Relaxed crystal structures

YZrFe8B2 (P6/mmm), relaxed in r2SCAN:
{"group": "P6/mmm", "cell": {"a": 4.998, "c": 7.045}, "sites": [["Y", "1a", 0, 0, 0], ["Zr", "1b", 0, 0, 0.5], ["Fe", "2c", "1/3", "2/3", 0], ["Fe", "6i", 0.5, 0, 0.2865], ["B", "2d", "1/3", "2/3", 0.5]]}

MnFe3B2 (Fmm2), relaxed in r2SCAN:
{"group": "Fmm2", "cell": {"a": 4.259, "b": 7.235, "c": 7.276}, "sites": [["Mn", "4a", 0, 0, 0.166], ["Fe", "4a", 0, 0, 0.8307], ["Fe", "8c", 0, 0.3332, -0.0007], ["B", "8b", 0.25, 0.25, 0.2492]]}

MnFe2B (Pnma), relaxed in r2SCAN:
{"group": "Pnma", "cell": {"a": 5.638, "b": 6.649, "c": 4.402}, "sites": [["Fe", "8d", 0.175, 0.0579, 0.3642], ["Mn", "4c", 0.0254, 0.25, 0.8812], ["B", "4c", 0.88, 0.25, 0.4175]]}

MnFe3B (Cmcm), relaxed in r2SCAN:
{"group": "Cmcm", "cell": {"a": 2.891, "b": 24.82, "c": 2.898}, "sites": [["Mn", "4c", 0, 0.0463, 0.25], ["Fe", "4c", 0, 0.3911, 0.25], ["Fe", "4c", 0, 0.1643, 0.25], ["Fe", "4c", 0, 0.2784, 0.25], ["B", "4c", 0, 0.4793, 0.25]]}

MnFe3B (Cmcm), relaxed in r2SCAN:
{"group": "Cmcm", "cell": {"a": 2.949, "b": 8.657, "c": 8.357}, "sites": [["Mn", "4c", 0, 0.597, 0.25], ["Fe", "4a", 0, 0, 0], ["Fe", "8f", 0, 0.3034, 0.1011], ["B", "4c", 0, 0.9007, 0.25]]}

MnFe3B (Pm-3m), relaxed in r2SCAN:
{"group": "Pm-3m", "cell": {"a": 3.912}, "sites": [["Mn", "1a", 0, 0, 0], ["Fe", "3c", 0, 0.5, 0.5], ["B", "1b", 0.5, 0.5, 0.5]]}

MnFe3B (Pbcm), relaxed in r2SCAN:
{"group": "Pbcm", "cell": {"a": 4.494, "b": 5.58, "c": 8.58}, "sites": [["Mn", "4d", 0.1236, 0.9546, 0.25], ["Fe", "4c", 0.1108, 0.25, 0], ["Fe", "8e", 0.618, 0.1035, 0.104], ["B", "4d", 0.6724, 0.804, 0.25]]}

Mn2Fe2B (Pbcm), relaxed in r2SCAN:
{"group": "Pbcm", "cell": {"a": 4.54, "b": 5.589, "c": 8.761}, "sites": [["Mn", "4d", 0.1247, 0.9469, 0.25], ["Mn", "4c", 0.0927, 0.25, 0], ["Fe", "8e", 0.5997, 0.1015, 0.1042], ["B", "4d", 0.6534, 0.8076, 0.25]]}

MnFe3B (Pmmn), relaxed in r2SCAN:
{"group": "Pmmn", "origin": 2, "cell": {"a": 2.907, "b": 2.908, "c": 24.614}, "sites": [["Mn", "2a", 0.25, 0.25, 0.0331], ["Mn", "2b", 0.25, 0.75, 0.1246], ["B", "2a", 0.25, 0.25, 0.943], ["B", "2b", 0.25, 0.75, 0.9008], ["Fe", "2b", 0.25, 0.75, 0.8125], ["Fe", "2b", 0.25, 0.75, 0.2431], ["Fe", "2b", 0.25, 0.75, 0.6994], ["Fe", "2b", 0.25, 0.75, 0.3575], ["Fe", "2b", 0.25, 0.75, 0.5854], ["Fe", "2b", 0.25, 0.75, 0.4714]]}

MnFe3B (Amm2), relaxed in r2SCAN:
{"group": "Amm2", "cell": {"a": 2.91, "b": 2.881, "c": 24.951}, "sites": [["Mn", "2a", 0, 0, 0.0461], ["Fe", "2b", 0.5, 0, 0.6081], ["Fe", "2a", 0, 0, 0.1632], ["Fe", "2b", 0.5, 0, 0.7205], ["Fe", "2a", 0, 0, 0.2772], ["Fe", "2b", 0.5, 0, 0.8328], ["Mn", "2a", 0, 0, 0.391], ["Fe", "2b", 0.5, 0, 0.9549], ["B", "2a", 0, 0, 0.4801], ["B", "2b", 0.5, 0, 0.5208]]}
